Relaxed crystal structures

Cr4Ni3PdAs4 (Pm), relaxed in r2SCAN:
{"group": "Pm", "cell": {"a": 6.313, "b": 3.688, "c": 7.208, "beta": 90.59}, "sites": [["Cr", "1a", 0.035, 0, 0.67], ["Cr", "1b", 0.4633, 0.5, 0.1707], ["Cr", "1b", 0.9614, 0.5, 0.3273], ["Cr", "1a", 0.5383, 0, 0.8183], ["Pd", "1a", 0.1349, 0, 0.0629], ["Ni", "1b", 0.375, 0.5, 0.5543], ["Ni", "1b", 0.8531, 0.5, 0.9333], ["Ni", "1a", 0.6392, 0, 0.4355], ["As", "1a", 0.7412, 0, 0.1249], ["As", "1b", 0.7476, 0.5, 0.6242], ["As", "1b", 0.2518, 0.5, 0.8539], ["As", "1a", 0.2598, 0, 0.3835]]}
